Relaxed point defects in In4S5Se (Imma)

Each is one defect in a periodic cell, named by the atoms that it adds and removes. Nearby atoms may have rearranged, and its site needn't be the most stable one. Unless it was free, the lattice is the bulk crystal's, which may come from another functional.

One In vacancy (In31S40Se8, charge -1, atomic moments summing to 1.3 μB), relaxed in r2SCAN:
79
Lattice="-7.733 -7.6822 0 7.733 -7.6822 0 -3.8665 -3.8411 16.3853" pbc="T T T"
In -0.001 -7.683 -0.001
S -5.913 -9.44 0.092
S 5.91 -9.441 0.088
S -1.848 -5.708 0.058
S 1.847 -5.71 0.054
In -0.003 -3.657 0.077
In -3.866 -9.681 1.388
In 3.866 -9.687 1.386
In -1.852 -13.663 2.487
In -5.869 -5.975 2.49
Se 0.002 -11.729 2.576
Se 0 -7.677 2.65
In -1.85 -5.731 2.703
In 1.853 -5.737 2.698
Se 0.003 -3.794 2.727
S -3.825 -11.733 2.828
S -3.818 -7.593 2.843
S 3.824 -7.594 2.839
S -3.903 -4.046 2.835
Se -7.725 -7.846 2.98
S -2.097 -13.481 5.316
S -5.626 -5.795 5.319
S -2.13 -5.761 5.373
S 2.126 -5.763 5.37
In -3.805 -11.418 5.49
In 3.806 -11.415 5.509
In -3.872 -7.811 5.521
In 3.873 -7.813 5.512
S -5.656 -9.64 5.655
S -2.02 -9.592 5.659
S 2.019 -9.59 5.657
S 5.657 -9.638 5.655
In 0.005 -13.458 6.673
In -0.003 -5.761 6.683
S -7.737 -11.471 8.199
S -3.85 -11.485 8.166
S 0.006 -11.473 8.193
S 3.849 -11.456 8.189
In -9.664 -9.602 8.192
In -5.786 -9.625 8.19
In -1.931 -9.603 8.192
In 1.92 -9.581 8.196
S -7.715 -7.748 8.194
S -3.872 -7.735 8.19
S -0.015 -7.72 8.215
S 3.871 -7.736 8.181
In -3.864 -13.445 9.698
In -3.871 -5.748 9.708
S -9.526 -9.567 10.73
S -5.882 -9.616 10.729
S -1.849 -9.615 10.725
S 1.791 -9.566 10.731
In -7.74 -11.391 10.868
In 0.005 -11.394 10.861
In -7.672 -7.794 10.873
In -0.063 -7.79 10.892
S -5.993 -13.443 11.012
S -1.737 -13.446 11.009
S 1.759 -13.411 11.063
S -1.768 -5.724 11.066
Se 3.857 -11.359 13.399
S 0.039 -15.161 13.546
S -7.691 -11.611 13.542
S -0.048 -11.612 13.539
S -0.042 -7.473 13.554
Se -3.868 -15.412 13.655
In -5.721 -13.47 13.684
In -2.015 -13.475 13.678
Se -3.867 -11.532 13.733
Se -3.868 -7.475 13.806
In 2.002 -13.23 13.893
In -2.015 -5.54 13.898
In -7.732 -9.519 14.997
In 0 -9.524 14.996
In -3.862 -15.55 16.306
S -5.714 -13.497 16.329
S -2.019 -13.498 16.323
S -9.775 -9.766 16.295
S 2.047 -9.766 16.293

One In vacancy (In31S40Se8, charge -3), relaxed in r2SCAN:
79
Lattice="-7.733 -7.6822 0 7.733 -7.6822 0 -3.8665 -3.8411 16.3853" pbc="T T T"
S 1.873 -13.478 0.025
S -1.867 -13.413 0.026
S -1.868 -5.797 0.026
S 1.873 -5.731 0.024
In -3.866 -9.603 1.465
Se -0.063 -11.547 2.643
Se -7.665 -7.661 2.641
Se -0.064 -7.661 2.642
Se 0.068 -3.865 2.64
In -1.889 -13.509 2.708
In 1.893 -13.382 2.707
In 1.893 -5.827 2.705
In -1.889 -5.699 2.708
S -3.864 -11.617 2.896
S -3.865 -7.59 2.897
S 3.867 -7.455 2.855
S -3.865 -4.072 2.855
S -2.1 -13.42 5.431
In 3.871 -11.402 5.368
In 3.864 -7.805 5.369
S -5.633 -5.788 5.432
S -2.097 -5.788 5.433
S 2.099 -5.735 5.432
In -3.867 -11.396 5.522
In -3.867 -7.808 5.524
S 2.044 -9.608 5.647
S 5.69 -9.601 5.648
S -5.695 -9.602 5.695
S -2.04 -9.604 5.697
In 0 -13.446 6.73
In 0.001 -5.762 6.735
S 3.867 -11.482 8.138
S 3.864 -7.728 8.139
S -7.744 -11.451 8.224
S -3.867 -11.468 8.215
S 0.011 -11.463 8.231
In -5.799 -9.598 8.22
In -1.934 -9.608 8.22
In 1.963 -9.614 8.173
In 5.768 -9.597 8.173
S 0.013 -7.757 8.224
S -7.744 -7.746 8.232
S -3.867 -7.74 8.216
In -3.849 -13.475 9.692
In -3.884 -5.733 9.694
S -9.59 -9.602 10.717
S -5.927 -9.602 10.749
S -1.807 -9.609 10.748
S 1.858 -9.611 10.718
In -7.762 -11.387 10.877
In 0.027 -11.403 10.893
In -7.761 -7.809 10.895
In 0.03 -7.827 10.879
S 1.753 -13.451 11.04
S -5.988 -13.445 10.991
S -1.753 -13.443 11.04
S -1.744 -5.768 10.991
S -0.002 -15.217 13.512
S -7.735 -11.665 13.505
S 0.005 -11.674 13.512
S 0.005 -7.545 13.506
Se -3.906 -15.407 13.671
In -5.695 -13.445 13.679
Se -3.907 -11.483 13.669
Se -3.824 -7.727 13.668
In -2.036 -5.765 13.679
Se -3.824 -3.802 13.667
In -2.075 -13.445 13.79
In -5.654 -5.764 13.789
In -7.73 -9.58 14.955
In 0.004 -9.631 14.956
S -5.785 -13.444 16.312
S -1.993 -13.444 16.322
S -5.734 -5.765 16.32
S -1.945 -5.765 16.311
In -3.775 -15.291 16.364
In -3.777 -11.597 16.364
In 3.78 -11.599 16.361
In -3.953 -7.613 16.361

One In vacancy (In31S40Se8, charge -2, atomic moments summing to 0.7 μB), loosely relaxed in r2SCAN:
79
Lattice="-7.733 -7.6822 0 7.733 -7.6822 0 -3.8665 -3.8411 16.3853" pbc="T T T"
S 1.879 -13.482 0.036
S -1.874 -13.408 0.038
S -1.874 -5.802 0.037
S 1.88 -5.724 0.036
In -3.863 -9.6 1.433
Se -0.044 -11.568 2.65
Se -7.685 -7.638 2.649
Se -0.042 -7.637 2.647
Se 0.049 -3.887 2.647
In -1.95 -13.496 2.706
In 1.953 -13.393 2.705
In 1.954 -5.811 2.704
In -1.949 -5.712 2.707
S -3.863 -11.604 2.899
S -3.865 -7.6 2.901
S 3.865 -7.482 2.853
S -3.866 -4.043 2.856
S -2.102 -13.42 5.412
In 3.871 -11.394 5.394
In 3.863 -7.811 5.391
S -5.629 -5.785 5.41
S -2.1 -5.788 5.414
S 2.102 -5.738 5.411
In -3.866 -11.399 5.56
S 2.034 -9.607 5.638
S 5.699 -9.598 5.638
In -3.868 -7.806 5.564
S -5.692 -9.604 5.696
S -2.044 -9.603 5.697
In 0 -13.446 6.725
In 0.002 -5.763 6.73
S 3.867 -11.484 8.142
S 3.862 -7.727 8.141
S -7.747 -11.454 8.219
S -3.866 -11.463 8.227
S 0.011 -11.467 8.228
In -5.807 -9.6 8.225
In -1.928 -9.607 8.226
In 1.961 -9.614 8.167
In 5.767 -9.596 8.166
S 0.015 -7.754 8.219
S -7.746 -7.743 8.228
S -3.868 -7.745 8.229
In -3.848 -13.478 9.698
In -3.885 -5.731 9.701
S -9.592 -9.603 10.71
S 1.858 -9.613 10.711
S -5.937 -9.605 10.753
S -1.796 -9.608 10.753
In -7.768 -11.391 10.87
In 0.03 -11.406 10.884
In -7.765 -7.811 10.887
In 0.036 -7.826 10.874
S 1.749 -13.452 11.042
S -5.988 -13.446 10.997
S -1.75 -13.444 11.042
S -1.743 -5.768 10.997
S -0.004 -15.225 13.517
S -7.735 -11.671 13.515
S 0.005 -11.667 13.516
S 0.006 -7.541 13.515
Se -3.892 -15.398 13.676
In -5.702 -13.444 13.67
Se -3.892 -11.494 13.673
Se -3.838 -7.716 13.674
In -2.028 -5.765 13.671
Se -3.837 -3.812 13.672
In -2.049 -13.447 13.776
In -5.681 -5.764 13.774
In -7.731 -9.586 14.949
In 0.003 -9.628 14.949
In -3.767 -15.305 16.348
S -5.758 -13.442 16.321
S -2.008 -13.445 16.319
In -3.766 -11.581 16.346
In 3.772 -11.583 16.346
In -3.96 -7.626 16.346
S -5.719 -5.764 16.317
S -1.97 -5.764 16.32

One Se vacancy (In32S40Se7, charge +2), loosely relaxed in r2SCAN:
79
Lattice="-7.733 -7.6822 0 7.733 -7.6822 0 -3.8665 -3.8411 16.3853" pbc="T T T"
In -0.002 -11.494 0.003
In -0.003 -3.847 0.007
S -1.841 -13.505 0.114
S 1.836 -13.505 0.113
S -1.922 -5.756 0.094
S 1.917 -5.754 0.092
In -3.927 -9.51 1.384
In 3.919 -9.508 1.384
Se -0.002 -7.75 2.642
In -2.124 -13.213 2.715
In 2.122 -13.212 2.717
Se -0.001 -11.701 2.678
Se -0.003 -3.826 2.651
In -1.802 -5.789 2.758
In 1.799 -5.788 2.757
S -3.986 -11.543 2.867
S -3.938 -7.5 2.877
S 3.936 -7.499 2.878
S -3.748 -3.86 2.866
S -2.119 -13.449 5.333
S -5.615 -5.768 5.333
S -2.126 -5.781 5.373
S 2.128 -5.779 5.372
In -3.908 -11.381 5.604
In 3.911 -11.384 5.598
S -2.06 -9.622 5.65
S 2.064 -9.624 5.642
In -3.884 -7.836 5.575
In 3.887 -7.835 5.577
S -5.729 -9.598 5.674
S 5.73 -9.599 5.67
In -0.001 -13.445 6.697
In 0.002 -5.772 6.72
S -7.73 -11.475 8.209
S -3.87 -11.474 8.212
S -0.001 -11.472 8.189
S 3.872 -11.476 8.207
In -9.653 -9.604 8.209
In -5.812 -9.602 8.216
In -1.927 -9.613 8.2
In 1.932 -9.616 8.191
S -3.868 -7.76 8.198
S 0.009 -7.765 8.194
S 3.866 -7.753 8.203
S -7.737 -7.736 8.202
In -3.871 -13.46 9.706
In -3.867 -5.784 9.693
S -9.566 -9.626 10.74
S -1.826 -9.627 10.741
S 1.835 -9.633 10.733
In -0.003 -11.409 10.847
S -5.912 -9.619 10.751
In -7.732 -11.408 10.856
In 0.014 -7.86 10.858
In -7.749 -7.848 10.863
S -5.991 -13.472 11.034
S -1.749 -13.466 11.033
S 1.719 -13.488 10.984
S -1.721 -5.81 10.983
Se 3.86 -11.527 13.424
S -7.757 -11.712 13.533
S 0.013 -11.709 13.529
S -0.021 -15.252 13.556
S 0.008 -7.572 13.552
In -5.719 -5.816 13.598
In -2.029 -5.823 13.592
In -5.71 -13.463 13.661
In -2.036 -13.462 13.659
Se -3.873 -11.525 13.746
Se -3.872 -15.41 13.767
Se -3.876 -7.728 13.754
In -7.732 -9.652 14.926
In -0.007 -9.653 14.925
In 3.865 -11.425 15.956
S -1.962 -13.464 16.347
S -2.086 -5.65 16.322
S -5.652 -5.647 16.326
S -5.777 -13.462 16.35
In -3.87 -11.508 16.374

One S vacancy (In32S39Se8, charge +2), loosely relaxed in r2SCAN:
79
Lattice="-7.733 -7.6822 0 7.733 -7.6822 0 -3.8665 -3.8411 16.3853" pbc="T T T"
S -1.907 -13.456 0.047
S 1.904 -13.451 0.04
In 0.003 -7.675 0.003
S -1.85 -5.717 0.04
S 1.859 -5.714 0.049
In 0 -3.815 0.122
In -3.895 -9.622 1.432
In 3.899 -9.57 1.391
Se 0.009 -11.519 2.639
Se -7.735 -7.724 2.621
In -1.827 -13.458 2.694
In 1.818 -13.471 2.686
Se 0.015 -7.702 2.663
In -1.822 -5.791 2.715
In 1.841 -5.766 2.725
S -3.873 -11.685 2.848
S -3.874 -7.523 2.831
S -3.858 -3.984 2.772
Se -0.01 -3.832 2.752
S 3.88 -7.553 2.875
In 3.876 -11.366 5.281
S -2.112 -13.434 5.364
S 2.13 -5.761 5.385
S -5.574 -5.712 5.388
S -2.167 -5.719 5.411
In -3.87 -11.361 5.467
In -3.879 -7.816 5.46
In 3.881 -7.788 5.522
S -5.707 -9.573 5.607
S -2.039 -9.569 5.605
S 2.079 -9.64 5.721
S 5.676 -9.64 5.73
In 0.008 -13.333 6.668
In 0 -5.652 6.674
S -3.864 -11.448 8.138
In -5.73 -9.542 8.139
In -2 -9.542 8.136
In -1.736 -17.011 8.181
S -7.725 -11.378 8.21
S -0.001 -11.375 8.206
In 1.751 -9.335 8.17
S 3.874 -7.74 8.195
S -7.633 -7.613 8.201
S -0.087 -7.621 8.197
S -3.867 -7.736 8.274
In -3.863 -13.386 9.667
S -9.512 -9.598 10.674
S 1.788 -9.599 10.667
S -5.827 -9.521 10.718
S -1.895 -9.525 10.716
In -7.767 -11.457 10.838
In 0.05 -11.463 10.833
In -3.854 -7.639 10.848
In -7.701 -7.743 10.919
In -0.025 -7.745 10.914
S 1.815 -13.524 11.001
S -5.975 -13.406 10.993
S -1.752 -13.406 10.994
S -1.807 -5.843 11.005
S -0.009 -15.199 13.533
S -7.713 -11.638 13.476
S -0.014 -11.635 13.474
S 0.013 -7.519 13.531
Se -3.867 -7.696 13.577
In -5.713 -5.704 13.584
In -2.011 -5.717 13.591
Se -3.869 -15.363 13.726
In -5.695 -13.419 13.678
In -2.038 -13.422 13.673
Se -3.867 -11.486 13.735
Se 3.876 -11.483 13.696
In -7.719 -9.584 14.922
In -0.011 -9.582 14.922
In -3.858 -19.191 16.341
S -5.769 -13.423 16.33
S -1.968 -13.421 16.318
S -5.713 -5.783 16.265
S -2.011 -5.797 16.281
In -3.875 -15.369 16.372

One S vacancy (In32S39Se8, charge +1, atomic moments summing to 0.7 μB), loosely relaxed in r2SCAN:
79
Lattice="-7.733 -7.6822 0 7.733 -7.6822 0 -3.8665 -3.8411 16.3853" pbc="T T T"
S -1.892 -13.445 0.056
S 1.893 -13.44 0.055
S -1.873 -5.737 0.053
S 1.873 -5.731 0.058
In 0 -3.812 0.064
In -3.879 -9.599 1.438
In 3.884 -9.553 1.388
Se -7.745 -7.714 2.634
In 1.817 -13.469 2.699
In -1.832 -13.443 2.697
Se 0.008 -11.514 2.652
Se 0.016 -7.701 2.657
In -1.823 -5.788 2.71
In 1.836 -5.756 2.717
Se -0.014 -3.827 2.709
S -3.871 -11.674 2.845
S -3.862 -3.972 2.769
S -3.871 -7.521 2.859
S 3.874 -7.544 2.875
In 3.878 -11.372 5.279
S -2.111 -13.444 5.36
S 2.126 -5.767 5.373
S -5.575 -5.714 5.381
S -2.16 -5.715 5.394
In -3.866 -11.379 5.477
In -3.874 -7.841 5.501
In 3.881 -7.797 5.509
S -5.711 -9.611 5.603
S -2.026 -9.606 5.592
S 2.078 -9.649 5.713
S 5.679 -9.647 5.714
In 0.012 -13.317 6.659
In -0.003 -5.633 6.661
S -3.859 -11.477 8.148
In -5.727 -9.57 8.141
In -1.992 -9.566 8.129
In -1.735 -17.001 8.169
S -7.738 -11.378 8.202
S 0.019 -11.372 8.193
In 1.759 -9.324 8.166
S -3.861 -7.76 8.201
S 3.876 -7.729 8.163
S -7.622 -7.612 8.186
S -0.09 -7.62 8.179
In -3.863 -13.419 9.69
S -9.547 -9.55 10.66
S -5.869 -9.557 10.717
S -1.851 -9.554 10.708
S 1.823 -9.552 10.659
In -7.806 -11.444 10.848
In 0.076 -11.444 10.842
In -3.859 -7.649 10.845
In -7.703 -7.736 10.917
In -0.018 -7.733 10.906
S 1.79 -13.493 11.012
S -5.968 -13.416 10.995
S -1.759 -13.418 10.998
S -1.784 -5.812 11.012
S -0.015 -15.212 13.545
S -7.72 -11.639 13.502
S -0.011 -11.635 13.498
S 0.013 -7.531 13.54
In -5.721 -5.709 13.596
In -2.006 -5.719 13.602
Se -3.87 -15.359 13.728
In -5.702 -13.424 13.664
In -2.036 -13.423 13.659
Se -3.872 -11.489 13.728
Se 3.875 -11.485 13.71
Se -3.868 -7.686 13.676
In -7.73 -9.597 14.936
In -0.004 -9.592 14.938
S -5.76 -13.428 16.328
S -1.98 -13.418 16.312
S -5.736 -5.76 16.278
S -1.983 -5.768 16.295
In -3.871 -15.357 16.379
In -11.589 -11.513 16.352
In -3.87 -11.508 16.379

One interstitial In atom (In33S40Se8, charge +1), loosely relaxed in r2SCAN:
81
Lattice="-7.733 -7.6822 0 7.733 -7.6822 0 -3.8665 -3.8411 16.3853" pbc="T T T"
S -1.893 -13.418 0.021
S 1.888 -13.426 0.016
In -0.006 -3.797 0.002
S -1.893 -5.732 0.071
S 1.892 -5.728 0.067
In -3.881 -9.577 1.424
In 3.878 -9.576 1.425
Se 0.003 -15.345 2.47
In 1.884 -13.398 2.649
Se 0.002 -11.512 2.644
In -1.879 -13.396 2.656
Se 0.003 -7.675 2.652
In -1.83 -5.746 2.726
In 1.836 -5.745 2.721
Se 0 -3.796 2.663
S -3.872 -11.643 2.85
S -3.858 -3.962 2.847
S -3.88 -7.522 2.882
S 3.884 -7.523 2.884
In -7.738 -8.337 5.093
S -2.121 -13.449 5.368
S -5.619 -5.764 5.365
S -2.099 -5.742 5.382
S 2.096 -5.742 5.381
In -3.736 -11.45 5.522
In 3.725 -11.447 5.515
In -3.761 -7.777 5.541
In 3.759 -7.778 5.543
S -5.586 -9.656 5.691
S 5.582 -9.66 5.696
S -1.992 -9.582 5.674
S 1.982 -9.579 5.67
In -0.001 -5.776 6.732
In -0.004 -13.469 6.762
S -3.853 -11.47 8.189
S -0.004 -11.475 8.207
S 3.842 -11.474 8.183
S -7.736 -11.436 8.201
In -1.927 -9.591 8.222
In 1.92 -9.593 8.216
S -3.881 -7.747 8.189
S 0.002 -7.735 8.24
S 3.87 -7.744 8.191
In -5.759 -9.631 8.297
In 5.744 -9.637 8.299
S -7.744 -7.788 8.3
In -3.864 -13.436 9.715
In -3.871 -5.757 9.71
S -1.831 -9.619 10.748
S 1.835 -9.625 10.744
S -9.585 -9.654 10.808
S -5.892 -9.646 10.807
In -7.732 -11.423 10.875
In -0.004 -11.408 10.865
In -7.746 -7.875 10.939
In 0.009 -7.85 10.894
S -5.989 -13.463 11.011
S -1.748 -13.462 11.018
S 1.73 -13.476 10.993
S -1.733 -5.792 10.988
S -0.01 -15.212 13.537
S -7.733 -11.685 13.524
S 0 -11.672 13.509
S 0.006 -7.534 13.52
In -5.705 -5.777 13.621
In -2.026 -5.79 13.63
Se -3.863 -3.837 13.574
Se -3.869 -15.362 13.737
In -5.698 -13.424 13.664
In -2.04 -13.419 13.662
Se -3.869 -11.485 13.729
Se -3.87 -7.703 13.735
In -7.709 -9.612 14.917
In -0.025 -9.604 14.915
In 3.862 -11.461 16.17
S -5.757 -13.409 16.331
S -1.975 -13.41 16.327
S -5.751 -5.722 16.292
S -1.987 -5.727 16.293
In -3.867 -15.312 16.376
In -3.865 -11.482 16.378

One interstitial In atom (In33S40Se8, charge +3), relaxed in r2SCAN:
81
Lattice="-7.733 -7.6822 0 7.733 -7.6822 0 -3.8665 -3.8411 16.3853" pbc="T T T"
S -1.876 -13.404 0.079
S 1.87 -13.406 0.075
S -1.875 -5.8 0.076
S 1.872 -5.8 0.077
In -3.856 -9.597 1.399
In 3.85 -9.604 1.398
Se -0.001 -15.352 2.649
Se -0.001 -11.605 2.631
Se -0.001 -7.596 2.631
Se 0 -3.853 2.646
In -1.928 -13.546 2.706
In -5.807 -5.863 2.702
In -1.93 -5.656 2.703
In 1.928 -5.657 2.704
S -3.806 -11.641 2.88
S -3.808 -7.558 2.882
S 3.806 -7.561 2.88
S -3.929 -3.961 2.883
In 0.001 -9.6 4.268
S -2.095 -13.407 5.372
S -2.096 -5.794 5.371
S 2.093 -5.794 5.37
S -5.638 -5.724 5.37
In -3.926 -11.471 5.54
In -3.928 -7.729 5.543
In 3.925 -7.729 5.542
In -3.806 -3.789 5.547
S -5.629 -9.601 5.65
S -2.042 -9.6 5.661
S 2.042 -9.6 5.663
S 5.629 -9.6 5.65
In 0.001 -13.446 6.77
In -0.002 -5.758 6.769
In -1.935 -17.28 8.206
S -7.732 -11.444 8.194
S -3.83 -11.447 8.162
S 0.007 -11.427 8.217
S 3.833 -11.444 8.168
In -5.786 -9.603 8.211
S -7.723 -7.758 8.196
S -3.828 -7.757 8.165
S -0.001 -7.778 8.217
S 3.833 -7.755 8.164
In -1.926 -9.605 8.335
In 1.935 -9.598 8.341
In -3.867 -13.442 9.693
In -3.867 -5.761 9.696
S -9.575 -9.597 10.728
S -5.888 -9.607 10.733
S -1.838 -9.608 10.836
S 1.836 -9.596 10.842
In -7.742 -11.371 10.87
In 0.008 -11.383 10.921
In -7.723 -7.835 10.873
In -0.012 -7.822 10.922
S -6.009 -13.44 10.969
S -1.726 -13.447 10.969
S 1.743 -13.448 11
S -1.745 -5.757 11
S -0.003 -15.215 13.522
S -7.737 -11.671 13.521
Se -3.877 -15.394 13.609
In -2.042 -13.455 13.602
In -5.699 -13.434 13.603
S -0.004 -11.69 13.551
Se -3.865 -11.495 13.609
S -0.004 -7.514 13.551
Se 3.857 -11.498 13.737
Se -3.864 -7.705 13.735
In -5.696 -5.77 13.653
In -2.043 -5.75 13.653
In -7.735 -9.603 14.918
In -0.002 -9.603 14.924
In -3.871 -15.359 16.222
In -3.868 -11.528 16.222
S -5.716 -13.44 16.312
S -2.022 -13.446 16.309
S -5.764 -5.765 16.332
S -1.976 -5.758 16.332
In -3.868 -7.68 16.364
In -3.872 -3.845 16.367

One interstitial In atom (In33S40Se8, charge -1), loosely relaxed in r2SCAN:
81
Lattice="-7.733 -7.6822 0 7.733 -7.6822 0 -3.8665 -3.8411 16.3853" pbc="T T T"
S 1.829 -5.751 0.031
S -1.985 -5.753 0.126
In -4.017 -9.613 1.38
In 3.7 -9.631 1.412
In 1.098 -13.421 1.775
Se -0.392 -15.485 2.335
Se -0.359 -11.382 2.346
In -2.092 -13.434 2.572
Se 0.079 -7.7 2.611
Se 0.084 -3.785 2.625
In 1.857 -5.751 2.733
In -1.664 -5.741 2.846
S -3.957 -11.666 2.868
S 3.766 -7.527 2.863
S -3.402 -7.836 3.096
S -3.517 -3.834 3.085
In -4.886 -5.918 3.585
S -2.057 -13.45 5.305
S 2.153 -5.746 5.416
In -3.792 -11.42 5.532
In 3.875 -7.786 5.504
S -1.972 -5.777 5.528
In 4.046 -11.306 5.713
S 2.107 -9.634 5.706
S -5.527 -9.542 5.699
S 5.782 -9.484 5.731
S -1.842 -9.773 5.807
In -3.528 -7.93 5.784
S -5.383 -5.774 5.964
In -0.037 -13.424 6.747
In 0.133 -5.779 6.87
S -3.876 -11.496 8.209
S -7.743 -11.372 8.216
In -5.784 -9.605 8.229
In 1.939 -9.583 8.246
S -7.706 -7.746 8.243
S 3.842 -7.703 8.184
In -1.927 -17.154 8.261
S 0.068 -11.489 8.325
S 3.937 -11.379 8.308
S -0.011 -7.817 8.287
In -1.892 -9.778 8.354
S -3.755 -7.852 8.356
In -3.885 -13.451 9.724
In -3.861 -5.76 9.671
S -1.898 -17.236 10.787
In -7.812 -11.335 10.825
S -5.932 -9.606 10.769
S 1.856 -9.582 10.794
S 1.722 -13.495 10.929
S -6.067 -13.395 10.895
S -1.814 -9.662 10.876
In -7.772 -7.836 10.866
In -0.016 -7.842 10.901
S -1.756 -13.434 10.971
In 0.061 -11.382 10.962
S -1.755 -5.76 10.969
S -7.831 -11.627 13.438
Se -4.05 -15.271 13.468
S -0.083 -15.235 13.461
In -5.762 -13.239 13.477
S -0.04 -11.738 13.519
Se 3.693 -11.604 13.482
S -0.052 -7.467 13.48
In -5.731 -5.974 13.512
In -2.125 -13.407 13.581
In -2.104 -5.777 13.597
Se -3.881 -11.382 13.653
Se -3.848 -7.814 13.671
In -0.23 -9.591 14.738
In -7.727 -9.599 14.899
S -2.333 -17.266 15.783
In -4.274 -15.214 16.068
S -5.957 -13.257 16.113
In 3.438 -11.63 16.074
S -5.941 -5.936 16.134
S -2.16 -13.5 16.188
S 1.753 -9.578 16.25
S -2.141 -5.672 16.213
In -3.924 -11.495 16.323
In -3.917 -7.678 16.342

One interstitial In atom (In33S40Se8, charge -3), loosely relaxed in r2SCAN:
81
Lattice="-7.733 -7.6822 0 7.733 -7.6822 0 -3.8665 -3.8411 16.3853" pbc="T T T"
In -3.766 -9.559 1.396
In 3.789 -9.544 1.385
Se -0.007 -10.945 2.449
In 0.043 -15.037 2.582
Se -0.007 -7.597 2.581
Se -0.002 -3.729 2.567
In -1.836 -13.02 2.715
In 1.84 -12.953 2.693
In -1.86 -5.71 2.653
In 1.852 -5.713 2.666
S -3.828 -7.551 2.807
S 3.808 -7.554 2.826
S -3.945 -11.565 2.856
S -3.774 -3.862 2.86
Se -7.75 -8.083 4.927
S -2.079 -5.757 5.329
S 2.062 -5.763 5.335
In -3.774 -7.834 5.406
In 3.752 -7.833 5.425
S -2.306 -13.392 5.516
S -5.442 -5.708 5.498
In -3.707 -11.402 5.634
In 3.713 -11.416 5.67
S -5.495 -9.748 5.701
S 5.483 -9.737 5.722
S -1.892 -9.552 5.651
S 1.886 -9.563 5.668
In -0.001 -13.646 6.511
In -0.01 -5.797 6.648
S -0.004 -11.555 8.118
S -7.742 -11.465 8.15
S -3.841 -7.764 8.142
In -1.957 -17.262 8.233
In -5.782 -9.596 8.221
In -1.885 -9.623 8.166
In 1.878 -9.622 8.179
S 3.831 -7.76 8.158
S -0.007 -7.717 8.228
S -3.861 -11.437 8.297
S 3.861 -11.442 8.309
S -7.728 -7.777 8.302
In -3.857 -13.475 9.654
In -3.884 -5.81 9.655
In -0.002 -11.43 10.741
S -1.836 -9.634 10.702
S 1.82 -9.627 10.709
In -7.746 -11.42 10.782
S -5.892 -9.654 10.761
S -9.581 -9.641 10.768
S -5.997 -13.464 10.93
S -1.736 -13.471 10.946
In -7.725 -7.881 10.891
In -0.019 -7.855 10.855
S 1.749 -13.472 10.976
S -1.758 -5.779 10.961
S 0.021 -15.165 13.443
S -7.725 -11.65 13.428
S 0.005 -11.641 13.408
S -0.005 -7.489 13.422
In -5.678 -13.371 13.547
Se -3.859 -15.323 13.598
In -2.034 -13.37 13.573
Se 3.882 -11.472 13.647
Se -3.858 -11.419 13.613
In -5.695 -5.725 13.611
In -2.015 -5.736 13.624
Se -3.861 -7.681 13.656
In -7.752 -9.551 14.832
In 0.007 -9.554 14.82
S -5.752 -13.367 16.164
S -1.979 -13.366 16.179
S -1.858 -5.857 16.228
S -5.855 -5.845 16.222
S -5.798 -17.199 16.289
S -1.93 -17.178 16.311
In -3.884 -15.365 16.253
In -3.869 -11.488 16.299
In -3.85 -7.668 16.311
In -3.876 -3.886 16.282
S -5.757 -9.582 16.351
S -1.967 -9.597 16.36

One interstitial In atom (In33S40Se8, charge +2, atomic moments summing to 0.6 μB), loosely relaxed in r2SCAN:
81
Lattice="-7.733 -7.6822 0 7.733 -7.6822 0 -3.8665 -3.8411 16.3853" pbc="T T T"
S -1.872 -13.44 0.031
S 1.867 -13.443 0.027
S -1.895 -5.721 0.073
S 1.894 -5.718 0.07
In -3.886 -9.57 1.437
In 3.881 -9.571 1.436
Se 0.001 -15.346 2.538
In 1.884 -13.392 2.65
In -1.879 -13.388 2.656
Se 0.005 -11.515 2.651
Se 0.002 -7.663 2.655
In -1.833 -5.74 2.717
In 1.837 -5.738 2.711
Se -0.001 -3.787 2.67
S -3.869 -11.646 2.878
S -3.885 -7.514 2.887
S 3.886 -7.515 2.89
S -3.862 -3.965 2.874
In -7.738 -8.528 5.017
S -2.064 -13.516 5.364
S -5.678 -5.831 5.363
S -2.112 -5.735 5.387
S 2.113 -5.733 5.385
In -3.716 -11.498 5.536
In 3.706 -11.501 5.529
In -3.752 -7.782 5.524
In 3.748 -7.785 5.53
S 5.585 -9.651 5.685
S -5.591 -9.645 5.685
S -2.009 -9.612 5.681
S 2.002 -9.618 5.672
In 0 -5.752 6.744
In -0.003 -13.371 6.808
S -3.853 -11.471 8.182
S 3.845 -11.478 8.174
S -7.736 -11.415 8.204
S -0.001 -11.427 8.25
In -1.932 -9.576 8.239
In 1.931 -9.578 8.23
S -7.742 -7.794 8.156
S -3.876 -7.749 8.167
S 0.004 -7.731 8.218
S 3.872 -7.742 8.172
In -5.751 -9.628 8.297
In 5.739 -9.635 8.293
In -3.869 -13.446 9.715
In -3.867 -5.77 9.708
S -9.578 -9.62 10.789
S -5.9 -9.611 10.794
S -1.835 -9.594 10.762
S 1.844 -9.602 10.755
In -7.732 -11.403 10.892
In -0.004 -11.376 10.904
In -7.749 -7.84 10.899
In 0.014 -7.831 10.894
S -1.741 -13.453 11.004
S 1.718 -13.469 10.967
S -5.988 -13.444 11.013
S -1.73 -5.775 10.98
S -0.016 -15.217 13.525
S -7.739 -11.686 13.53
S 0.002 -11.68 13.522
S 0.01 -7.531 13.525
Se 3.86 -11.528 13.56
In -5.708 -5.798 13.613
In -2.03 -5.797 13.625
Se -3.871 -15.368 13.743
In -5.695 -13.424 13.675
In -2.04 -13.431 13.667
Se -3.863 -11.486 13.734
Se -3.871 -7.714 13.733
In -7.718 -9.609 14.919
In -0.018 -9.605 14.918
In 3.86 -11.47 16.151
S -5.766 -13.41 16.344
S -1.969 -13.413 16.34
S -5.741 -5.711 16.298
S -1.998 -5.711 16.303
In -3.867 -15.303 16.381
In -3.866 -11.481 16.38
In -3.871 -7.63 16.382
